Relaxed structures: Fm-3m Ir(111) on I4/mmm MoSi2(001)

5 cells of Ir(111) on 3 of MoSi2(001), with [1-21] along [110]; the film is strained by +0.1% and −3.6% in the plane and +1.0% along its normal. The learned potential PET-MAD placed the film on the substrate, for up to three pairs of terminations. DFT then relaxed up to 6 Å on each side of the interface, with the rest of the substrate held and the rest of the film rigid, and the same atoms of each slab alone.

The strained slab of Fm-3m Ir(111) alone (Ir30), relaxed in r2SCAN+rVV10:
30
Lattice="3.1979 3.1979 0 -6.3958 3.1979 0 0 0 25.6" pbc="T T F"
Ir 0.716 0.832 7.268
Ir -3.761 2.111 7.268
Ir -1.203 2.751 7.268
Ir 1.356 3.391 7.268
Ir -3.121 4.67 7.268
Ir -0.763 1.276 9.461
Ir 1.795 1.915 9.461
Ir -2.682 3.195 9.461
Ir -0.124 3.834 9.461
Ir -2.042 5.753 9.462
Ir -2.239 1.717 11.685
Ir 0.32 2.357 11.685
Ir 2.878 2.997 11.685
Ir -4.157 3.636 11.685
Ir -1.599 4.276 11.685
Ir 0.748 0.87 13.924
Ir -3.729 2.15 13.924
Ir -1.171 2.789 13.924
Ir 1.388 3.429 13.924
Ir -3.09 4.708 13.924
Ir -0.727 1.309 16.141
Ir 1.831 1.948 16.141
Ir -2.646 3.227 16.141
Ir -0.088 3.867 16.141
Ir -2.007 5.786 16.141
Ir -2.205 1.747 18.331
Ir 0.353 2.387 18.331
Ir 2.911 3.026 18.331
Ir -4.124 3.666 18.331
Ir -1.566 4.306 18.331
